Relaxed structures from a DFT study of Ni on Cu's site at the top of the slip by 1/6[11-2] on (111) in Cu (Fm-3m)

They can include metastable forms and reference structures, such as a clean host or a free molecule. Learned potentials proposed many of the starting structures, and made any amorphous part.

A guest at one site (Cu131Ni), relaxed in r2SCAN with the slip held:
132
Lattice="7.5852 -4.3793 0 0 8.7586 0 -0.5942 -0.343 22.775" pbc="T T T"
Cu 6.321 -3.649 0.999
Cu 2.528 -1.46 0.998
Cu 5.056 -1.46 0.998
Cu 1.264 0.73 0.999
Cu 3.793 0.73 0.998
Cu 6.321 0.73 0.998
Cu 0 2.919 0.998
Cu 2.528 2.92 0.998
Cu 5.057 2.919 0.998
Cu 1.264 5.109 0.998
Cu 3.793 5.109 0.998
Cu 0 7.299 0.999
Cu 5.057 -2.919 3.065
Cu 1.264 -0.73 3.065
Cu 3.792 -0.73 3.065
Cu 6.32 -0.73 3.064
Cu 0 1.46 3.065
Cu 2.528 1.46 3.065
Cu 5.057 1.46 3.065
Cu 1.264 3.649 3.065
Cu 3.793 3.649 3.065
Cu 6.322 3.65 3.064
Cu 0 5.839 3.065
Cu 2.528 5.838 3.064
Cu 3.792 -2.19 5.13
Cu 6.321 -2.189 5.13
Cu 0.002 0.001 5.133
Cu 2.528 0 5.131
Cu 5.055 0.001 5.131
Cu 1.264 2.19 5.131
Cu 3.793 2.19 5.131
Cu 6.321 2.19 5.129
Cu 0 4.379 5.13
Cu 2.528 4.377 5.131
Cu 5.057 4.379 5.129
Cu 1.265 6.569 5.13
Cu 6.322 -3.649 7.195
Cu 2.528 -1.46 7.194
Cu 5.055 -1.458 7.194
Cu 1.271 0.734 7.204
Cu 3.787 0.734 7.202
Cu 6.319 0.731 7.194
Cu -0.001 2.92 7.194
Cu 2.529 2.912 7.202
Cu 5.058 2.92 7.194
Cu 1.264 5.107 7.194
Cu 3.793 5.107 7.194
Cu 0.001 7.299 7.195
Cu 5.057 -2.92 9.258
Cu 1.27 -0.719 9.259
Cu 3.787 -0.72 9.258
Cu 6.322 -0.731 9.258
Cu 0.013 1.46 9.259
Ni 2.53 1.461 9.257
Cu 5.045 1.458 9.258
Cu 1.27 3.64 9.258
Cu 3.785 3.64 9.258
Cu 6.319 3.648 9.26
Cu 0 5.839 9.258
Cu 2.528 5.84 9.258
Cu 4.463 -1.802 11.377
Cu 6.993 -1.802 11.378
Cu 0.672 0.388 11.376
Cu 3.194 0.391 11.366
Cu 5.726 0.386 11.378
Cu 1.936 2.57 11.366
Cu 4.46 2.575 11.374
Cu 6.992 2.576 11.38
Cu 0.671 4.766 11.377
Cu 3.197 4.765 11.378
Cu 5.727 4.767 11.38
Cu 1.936 6.957 11.378
Cu 6.992 -3.263 13.444
Cu 3.2 -1.071 13.442
Cu 5.728 -1.074 13.443
Cu 1.935 1.117 13.44
Cu 4.462 1.116 13.442
Cu 6.99 1.116 13.444
Cu 0.673 3.307 13.442
Cu 3.197 3.306 13.442
Cu 5.725 3.305 13.442
Cu 1.934 5.497 13.443
Cu 4.461 5.496 13.444
Cu 0.67 7.686 13.444
Cu 5.726 -2.533 15.508
Cu 1.934 -0.342 15.508
Cu 4.463 -0.343 15.509
Cu 6.991 -0.343 15.509
Cu 0.671 1.846 15.508
Cu 3.198 1.847 15.508
Cu 5.727 1.847 15.508
Cu 1.934 4.037 15.509
Cu 4.463 4.036 15.508
Cu 6.99 4.036 15.509
Cu 0.67 6.226 15.508
Cu 3.198 6.226 15.509
Cu 4.463 -1.803 17.575
Cu 6.991 -1.803 17.574
Cu 0.67 0.387 17.574
Cu 3.199 0.387 17.574
Cu 5.727 0.387 17.575
Cu 1.934 2.577 17.574
Cu 4.462 2.576 17.574
Cu 6.991 2.576 17.575
Cu 0.67 4.766 17.575
Cu 3.199 4.766 17.575
Cu 5.726 4.767 17.575
Cu 1.934 6.956 17.574
Cu 6.991 -3.263 19.641
Cu 3.198 -1.073 19.641
Cu 5.727 -1.073 19.64
Cu 1.934 1.117 19.64
Cu 4.462 1.117 19.641
Cu 6.991 1.117 19.641
Cu 0.67 3.306 19.641
Cu 3.198 3.306 19.641
Cu 5.727 3.306 19.64
Cu 1.934 5.496 19.64
Cu 4.463 5.496 19.641
Cu 0.67 7.686 19.641
Cu 5.727 -2.532 21.707
Cu 1.934 -0.343 21.707
Cu 4.463 -0.343 21.707
Cu 6.991 -0.343 21.707
Cu 0.67 1.847 21.707
Cu 3.198 1.847 21.707
Cu 5.727 1.847 21.707
Cu 1.934 4.036 21.707
Cu 4.463 4.036 21.707
Cu 6.991 4.036 21.708
Cu 0.67 6.226 21.707
Cu 3.198 6.226 21.707

A guest at one site (Cu131Ni), relaxed in r2SCAN with the slip held:
132
Lattice="7.5852 -4.3793 0 0 8.7586 0 -0.5942 -0.343 22.775" pbc="T T T"
Cu 6.321 -3.649 1
Cu 2.528 -1.46 0.999
Cu 5.056 -1.459 0.999
Cu 1.264 0.73 1
Cu 3.792 0.73 1
Cu 6.321 0.73 1
Cu 0 2.919 0.999
Cu 2.529 2.919 1
Cu 5.057 2.92 0.999
Cu 1.264 5.108 0.999
Cu 3.793 5.109 1
Cu 0 7.299 1
Cu 5.057 -2.919 3.064
Cu 1.264 -0.73 3.067
Cu 3.79 -0.729 3.067
Cu 6.321 -0.73 3.065
Cu 0 1.46 3.067
Cu 2.528 1.46 3.067
Cu 5.057 1.46 3.065
Cu 1.264 3.647 3.067
Cu 3.793 3.649 3.065
Cu 6.323 3.651 3.067
Cu 0 5.839 3.064
Cu 2.528 5.839 3.065
Cu 3.791 -2.189 5.129
Cu 6.32 -2.189 5.129
Cu 0.006 0.004 5.138
Cu 2.522 0.003 5.138
Cu 5.055 0.001 5.13
Cu 1.264 2.183 5.138
Cu 3.794 2.19 5.129
Cu 6.323 2.19 5.13
Cu 0 4.377 5.129
Cu 2.529 4.377 5.13
Cu 5.058 4.381 5.13
Cu 1.264 6.567 5.129
Cu 6.333 -3.649 7.192
Cu 5.057 -1.46 7.192
Cu 2.523 -1.449 7.192
Ni 1.264 0.73 7.19
Cu 3.78 0.73 7.192
Cu 6.321 0.73 7.192
Cu 0.006 2.909 7.192
Cu 2.522 2.909 7.192
Cu 5.057 2.919 7.192
Cu 1.264 5.109 7.192
Cu 3.793 5.109 7.192
Cu 0.006 7.309 7.192
Cu 1.265 -0.722 9.247
Cu 0.007 1.457 9.247
Cu 2.521 1.456 9.247
Cu 5.059 -2.921 9.257
Cu 3.794 -0.731 9.257
Cu 6.323 -0.731 9.256
Cu 5.055 1.458 9.256
Cu 3.79 3.648 9.256
Cu 6.319 3.648 9.257
Cu 1.264 3.651 9.257
Cu 0 5.842 9.257
Cu 2.528 5.841 9.256
Cu 4.462 -1.803 11.377
Cu 6.992 -1.805 11.375
Cu 0.67 0.387 11.374
Cu 3.199 0.389 11.376
Cu 5.726 0.386 11.378
Cu 1.936 2.576 11.376
Cu 4.463 2.577 11.377
Cu 6.991 2.576 11.379
Cu 0.669 4.766 11.377
Cu 3.197 4.766 11.378
Cu 5.727 4.766 11.379
Cu 1.933 6.958 11.375
Cu 6.992 -3.263 13.443
Cu 3.198 -1.073 13.443
Cu 5.727 -1.074 13.444
Cu 1.934 1.117 13.443
Cu 4.463 1.117 13.444
Cu 6.991 1.116 13.444
Cu 0.67 3.306 13.443
Cu 3.199 3.307 13.444
Cu 5.726 3.306 13.444
Cu 1.934 5.496 13.444
Cu 4.462 5.496 13.444
Cu 0.67 7.686 13.443
Cu 5.727 -2.533 15.509
Cu 1.934 -0.343 15.509
Cu 4.463 -0.343 15.509
Cu 6.991 -0.343 15.509
Cu 0.67 1.847 15.509
Cu 3.198 1.846 15.509
Cu 5.727 1.846 15.51
Cu 1.934 4.036 15.509
Cu 4.462 4.037 15.51
Cu 6.991 4.036 15.509
Cu 0.67 6.226 15.509
Cu 3.198 6.226 15.509
Cu 4.463 -1.803 17.574
Cu 6.991 -1.803 17.576
Cu 0.67 0.387 17.575
Cu 3.198 0.387 17.576
Cu 5.727 0.387 17.576
Cu 1.934 2.576 17.576
Cu 4.463 2.576 17.575
Cu 6.991 2.577 17.576
Cu 0.67 4.766 17.574
Cu 3.198 4.766 17.576
Cu 5.727 4.766 17.576
Cu 1.934 6.956 17.576
Cu 6.991 -3.263 19.642
Cu 3.199 -1.073 19.642
Cu 5.726 -1.073 19.642
Cu 1.934 1.117 19.642
Cu 4.463 1.117 19.641
Cu 6.991 1.116 19.641
Cu 0.67 3.307 19.642
Cu 3.199 3.306 19.641
Cu 5.727 3.306 19.642
Cu 1.934 5.496 19.642
Cu 4.463 5.496 19.641
Cu 0.67 7.686 19.642
Cu 5.727 -2.533 21.708
Cu 1.934 -0.343 21.708
Cu 4.462 -0.343 21.708
Cu 6.991 -0.343 21.708
Cu 0.67 1.847 21.708
Cu 3.198 1.847 21.708
Cu 5.727 1.846 21.708
Cu 1.934 4.036 21.708
Cu 4.463 4.037 21.708
Cu 6.991 4.036 21.708
Cu 0.67 6.226 21.708
Cu 3.198 6.226 21.708

A guest at one site (Cu131Ni), relaxed in r2SCAN with the slip held:
132
Lattice="7.5852 -4.3793 0 0 8.7586 0 -0.5942 -0.343 22.775" pbc="T T T"
Cu 6.321 -3.649 1.001
Cu 2.526 -1.458 1.002
Cu 5.056 -1.46 0.999
Cu 1.264 0.73 1.002
Cu 3.793 0.73 0.999
Cu 6.321 0.729 0.999
Cu 0 2.917 1.002
Cu 2.529 2.919 0.999
Cu 5.059 2.921 1.002
Cu 1.264 5.109 0.999
Cu 3.792 5.11 0.999
Cu 0 7.299 1.001
Cu 5.055 -2.919 3.064
Cu 1.258 -0.726 3.074
Cu 3.791 -0.729 3.064
Cu 6.321 -0.732 3.064
Cu 0 1.453 3.074
Cu 2.53 1.461 3.064
Cu 5.059 1.46 3.065
Cu 1.264 3.647 3.064
Cu 3.794 3.651 3.065
Cu 6.327 3.653 3.074
Cu 0 5.838 3.064
Cu 2.526 5.84 3.064
Cu 3.793 -2.19 5.127
Cu 6.327 -2.2 5.127
Ni 0 0 5.127
Cu 2.516 0 5.127
Cu 5.057 0 5.127
Cu 1.258 2.179 5.127
Cu 3.793 2.19 5.127
Cu 6.327 2.2 5.127
Cu 0 4.379 5.127
Cu 2.528 4.379 5.127
Cu 5.069 4.379 5.127
Cu 1.258 6.579 5.127
Cu 6.327 -3.653 7.18
Cu 2.53 -1.46 7.191
Cu 5.059 -1.461 7.19
Cu 1.258 0.726 7.18
Cu 3.791 0.728 7.19
Cu 6.321 0.732 7.19
Cu 0 2.921 7.191
Cu 2.526 2.919 7.19
Cu 5.055 2.919 7.19
Cu 1.264 5.111 7.19
Cu 3.794 5.108 7.19
Cu 0 7.306 7.18
Cu 5.059 -2.921 9.253
Cu 1.264 -0.73 9.254
Cu 3.793 -0.73 9.256
Cu 6.321 -0.729 9.256
Cu 0 1.46 9.254
Cu 2.526 1.458 9.253
Cu 5.056 1.46 9.256
Cu 1.264 3.65 9.256
Cu 3.793 3.649 9.256
Cu 6.321 3.649 9.253
Cu 0 5.842 9.253
Cu 2.529 5.839 9.256
Cu 4.462 -1.804 11.377
Cu 6.992 -1.803 11.378
Cu 0.67 0.387 11.377
Cu 3.199 0.387 11.377
Cu 5.727 0.386 11.377
Cu 1.935 2.577 11.377
Cu 4.462 2.576 11.378
Cu 6.991 2.577 11.377
Cu 0.669 4.766 11.377
Cu 3.198 4.766 11.377
Cu 5.727 4.766 11.377
Cu 1.934 6.956 11.378
Cu 6.991 -3.262 13.445
Cu 3.198 -1.073 13.445
Cu 5.727 -1.073 13.445
Cu 1.934 1.117 13.444
Cu 4.463 1.116 13.445
Cu 6.991 1.117 13.444
Cu 0.67 3.306 13.445
Cu 3.198 3.307 13.445
Cu 5.726 3.306 13.444
Cu 1.934 5.496 13.445
Cu 4.463 5.496 13.444
Cu 0.67 7.686 13.445
Cu 5.727 -2.533 15.51
Cu 1.934 -0.343 15.511
Cu 4.463 -0.343 15.511
Cu 6.991 -0.343 15.509
Cu 0.67 1.846 15.511
Cu 3.198 1.847 15.509
Cu 5.727 1.847 15.511
Cu 1.934 4.036 15.511
Cu 4.463 4.036 15.511
Cu 6.991 4.036 15.51
Cu 0.67 6.226 15.51
Cu 3.199 6.226 15.509
Cu 4.462 -1.803 17.577
Cu 6.991 -1.803 17.576
Cu 0.67 0.387 17.576
Cu 3.198 0.387 17.576
Cu 5.727 0.387 17.576
Cu 1.934 2.576 17.576
Cu 4.462 2.576 17.577
Cu 6.991 2.577 17.577
Cu 0.67 4.766 17.577
Cu 3.198 4.767 17.576
Cu 5.727 4.766 17.577
Cu 1.934 6.956 17.576
Cu 6.991 -3.262 19.643
Cu 3.198 -1.073 19.643
Cu 5.726 -1.073 19.643
Cu 1.934 1.117 19.643
Cu 4.463 1.116 19.643
Cu 6.991 1.117 19.643
Cu 0.67 3.306 19.643
Cu 3.198 3.307 19.643
Cu 5.727 3.306 19.643
Cu 1.934 5.496 19.643
Cu 4.463 5.496 19.643
Cu 0.67 7.686 19.643
Cu 5.727 -2.533 21.709
Cu 1.934 -0.343 21.709
Cu 4.463 -0.343 21.709
Cu 6.991 -0.344 21.709
Cu 0.67 1.846 21.709
Cu 3.199 1.847 21.709
Cu 5.727 1.847 21.709
Cu 1.934 4.036 21.709
Cu 4.463 4.036 21.709
Cu 6.991 4.036 21.709
Cu 0.67 6.226 21.709
Cu 3.198 6.226 21.709

A guest at one site (Cu131Ni), relaxed in r2SCAN with the slip held:
132
Lattice="7.5852 -4.3793 0 0 8.7586 0 -0.5942 -0.343 22.775" pbc="T T T"
Cu 6.333 -3.649 0.997
Cu 5.057 -1.46 0.997
Cu 2.522 -1.449 0.997
Ni 1.264 0.73 0.997
Cu 3.781 0.73 0.997
Cu 6.321 0.73 0.997
Cu 0.006 2.909 0.997
Cu 2.522 2.909 0.997
Cu 5.057 2.92 0.997
Cu 1.264 5.109 0.997
Cu 3.792 5.109 0.997
Cu 0.006 7.309 0.997
Cu 5.059 -2.921 3.06
Cu 1.264 -0.723 3.051
Cu 3.794 -0.731 3.061
Cu 6.323 -0.731 3.06
Cu 0.006 1.456 3.051
Cu 2.522 1.456 3.051
Cu 5.055 1.458 3.06
Cu 3.79 3.649 3.06
Cu 6.32 3.649 3.061
Cu 1.264 3.651 3.061
Cu 0 5.841 3.06
Cu 2.529 5.841 3.06
Cu 3.793 -2.19 5.125
Cu 6.323 -2.191 5.123
Cu 0 0 5.123
Cu 2.528 0 5.123
Cu 5.057 0 5.125
Cu 1.264 2.189 5.123
Cu 3.79 2.188 5.122
Cu 6.321 2.19 5.125
Cu 0 4.38 5.125
Cu 2.528 4.38 5.125
Cu 5.057 4.379 5.125
Cu 1.264 6.572 5.123
Cu 6.321 -3.65 7.189
Cu 2.528 -1.459 7.189
Cu 5.057 -1.46 7.19
Cu 1.264 0.73 7.189
Cu 3.792 0.73 7.189
Cu 6.321 0.73 7.189
Cu 0 2.919 7.189
Cu 2.528 2.919 7.189
Cu 5.056 2.919 7.19
Cu 1.264 5.11 7.19
Cu 3.793 5.109 7.189
Cu 0 7.299 7.189
Cu 5.057 -2.92 9.257
Cu 1.264 -0.73 9.257
Cu 3.793 -0.73 9.257
Cu 6.321 -0.73 9.257
Cu 0 1.46 9.257
Cu 2.528 1.46 9.257
Cu 5.057 1.459 9.257
Cu 1.264 3.649 9.257
Cu 3.792 3.65 9.257
Cu 6.321 3.649 9.257
Cu 0 5.839 9.257
Cu 2.529 5.839 9.257
Cu 4.463 -1.803 11.378
Cu 6.991 -1.803 11.38
Cu 0.67 0.387 11.379
Cu 3.198 0.387 11.38
Cu 5.727 0.387 11.38
Cu 1.934 2.576 11.38
Cu 4.463 2.576 11.378
Cu 6.991 2.577 11.38
Cu 0.67 4.766 11.378
Cu 3.198 4.766 11.38
Cu 5.727 4.766 11.38
Cu 1.934 6.956 11.38
Cu 6.991 -3.263 13.447
Cu 3.199 -1.073 13.447
Cu 5.726 -1.073 13.447
Cu 1.934 1.117 13.447
Cu 4.463 1.117 13.446
Cu 6.991 1.116 13.446
Cu 0.67 3.307 13.447
Cu 3.199 3.306 13.446
Cu 5.727 3.306 13.447
Cu 1.934 5.496 13.447
Cu 4.463 5.496 13.446
Cu 0.67 7.686 13.447
Cu 5.727 -2.533 15.512
Cu 1.934 -0.343 15.512
Cu 4.462 -0.343 15.512
Cu 6.991 -0.343 15.512
Cu 0.67 1.847 15.512
Cu 3.198 1.847 15.512
Cu 5.727 1.846 15.512
Cu 1.934 4.036 15.512
Cu 4.463 4.037 15.512
Cu 6.991 4.036 15.512
Cu 0.67 6.226 15.512
Cu 3.198 6.226 15.512
Cu 4.462 -1.802 17.578
Cu 6.991 -1.803 17.579
Cu 0.67 0.387 17.579
Cu 3.198 0.387 17.579
Cu 5.727 0.387 17.579
Cu 1.934 2.576 17.579
Cu 4.463 2.577 17.578
Cu 6.991 2.577 17.579
Cu 0.67 4.765 17.578
Cu 3.198 4.766 17.579
Cu 5.727 4.766 17.579
Cu 1.934 6.956 17.579
Cu 6.991 -3.263 19.646
Cu 3.196 -1.072 19.646
Cu 5.726 -1.073 19.644
Cu 1.934 1.117 19.646
Cu 4.463 1.117 19.644
Cu 6.991 1.116 19.644
Cu 0.67 3.304 19.646
Cu 3.199 3.306 19.644
Cu 5.729 3.308 19.646
Cu 1.934 5.496 19.644
Cu 4.462 5.497 19.644
Cu 0.67 7.686 19.646
Cu 5.726 -2.532 21.708
Cu 1.928 -0.339 21.718
Cu 4.461 -0.342 21.709
Cu 6.991 -0.345 21.709
Cu 0.67 1.839 21.718
Cu 3.2 1.847 21.708
Cu 5.729 1.847 21.709
Cu 1.934 4.034 21.709
Cu 4.464 4.038 21.709
Cu 6.997 4.04 21.718
Cu 0.67 6.224 21.708
Cu 3.196 6.227 21.709

A guest at one site (Cu131Ni), relaxed in r2SCAN with the slip held:
132
Lattice="7.5852 -4.3793 0 0 8.7586 0 -0.5942 -0.343 22.775" pbc="T T T"
Cu 6.319 -3.65 0.995
Cu 2.528 -1.458 0.995
Cu 5.057 -1.457 0.995
Cu 1.263 0.729 0.995
Cu 3.793 0.737 0.986
Cu 6.322 0.729 0.995
Cu 0.002 2.918 0.995
Cu 2.535 2.916 0.986
Cu 5.051 2.916 0.986
Cu 1.266 5.108 0.995
Cu 3.793 5.111 0.995
Cu -0.002 7.297 0.995
Cu 5.056 -2.919 3.06
Cu 1.264 -0.73 3.06
Cu 3.793 -0.727 3.058
Cu 6.321 -0.73 3.06
Cu 0 1.459 3.06
Cu 2.529 1.46 3.058
Cu 5.057 1.46 3.058
Cu 1.266 3.648 3.058
Cu 3.792 3.649 3.058
Cu 6.319 3.648 3.057
Cu 0 5.839 3.06
Cu 2.529 5.839 3.06
Cu 3.793 -2.189 5.125
Cu 6.321 -2.19 5.125
Cu -0.001 0 5.125
Cu 2.528 0 5.125
Cu 5.057 0 5.125
Cu 1.265 2.189 5.125
Cu 3.793 2.19 5.125
Cu 6.321 2.189 5.124
Cu 0.001 4.379 5.125
Cu 2.529 4.379 5.125
Cu 5.056 4.379 5.124
Cu 1.264 6.569 5.125
Cu 6.321 -3.649 7.19
Cu 2.528 -1.459 7.191
Cu 5.057 -1.46 7.191
Cu 1.264 0.73 7.191
Cu 3.793 0.73 7.19
Cu 6.321 0.73 7.19
Cu 0 2.919 7.191
Cu 2.528 2.92 7.19
Cu 5.057 2.919 7.19
Cu 1.265 5.109 7.191
Cu 3.793 5.109 7.19
Cu 0 7.298 7.19
Cu 5.056 -2.919 9.258
Cu 1.264 -0.73 9.258
Cu 3.792 -0.73 9.258
Cu 6.321 -0.73 9.258
Cu 0 1.459 9.258
Cu 2.529 1.46 9.258
Cu 5.057 1.46 9.258
Cu 1.264 3.649 9.258
Cu 3.793 3.649 9.258
Cu 6.321 3.649 9.257
Cu 0 5.839 9.258
Cu 2.529 5.839 9.258
Cu 4.462 -1.803 11.38
Cu 6.991 -1.802 11.38
Cu 0.67 0.387 11.381
Cu 3.198 0.387 11.38
Cu 5.727 0.387 11.38
Cu 1.934 2.577 11.38
Cu 4.462 2.576 11.38
Cu 6.991 2.577 11.38
Cu 0.67 4.766 11.38
Cu 3.199 4.766 11.38
Cu 5.727 4.766 11.38
Cu 1.935 6.956 11.38
Cu 6.991 -3.262 13.448
Cu 3.198 -1.073 13.448
Cu 5.726 -1.073 13.448
Cu 1.934 1.117 13.448
Cu 4.463 1.117 13.448
Cu 6.991 1.117 13.448
Cu 0.67 3.306 13.448
Cu 3.198 3.306 13.448
Cu 5.727 3.306 13.447
Cu 1.934 5.496 13.448
Cu 4.463 5.496 13.448
Cu 0.67 7.685 13.448
Cu 5.727 -2.533 15.514
Cu 1.935 -0.343 15.514
Cu 4.462 -0.343 15.513
Cu 6.99 -0.343 15.513
Cu 0.67 1.847 15.514
Cu 3.198 1.847 15.514
Cu 5.726 1.847 15.514
Cu 1.934 4.036 15.513
Cu 4.463 4.036 15.514
Cu 6.992 4.037 15.513
Cu 0.67 6.226 15.514
Cu 3.198 6.225 15.513
Cu 4.462 -1.803 17.578
Cu 6.991 -1.802 17.578
Cu 0.672 0.388 17.581
Cu 3.199 0.387 17.58
Cu 5.725 0.388 17.581
Cu 1.934 2.576 17.58
Cu 4.462 2.576 17.581
Cu 6.991 2.577 17.578
Cu 0.67 4.766 17.578
Cu 3.198 4.764 17.581
Cu 5.727 4.766 17.578
Cu 1.935 6.955 17.578
Cu 6.993 -3.261 19.644
Cu 3.198 -1.074 19.643
Cu 5.725 -1.072 19.643
Cu 6.989 1.118 19.643
Cu 0.669 3.307 19.643
Cu 5.728 3.307 19.643
Cu 1.934 5.494 19.643
Cu 4.463 5.494 19.643
Cu 0.672 7.686 19.644
Cu 1.94 1.12 19.653
Cu 4.456 1.12 19.653
Cu 3.198 3.299 19.653
Cu 5.727 -2.533 21.707
Cu 1.94 -0.333 21.707
Cu 4.457 -0.333 21.707
Cu 6.991 -0.343 21.707
Cu 0.682 1.847 21.707
Ni 3.198 1.847 21.707
Cu 5.715 1.847 21.707
Cu 1.94 4.026 21.707
Cu 4.457 4.026 21.707
Cu 6.991 4.036 21.707
Cu 0.67 6.226 21.707
Cu 3.198 6.226 21.707
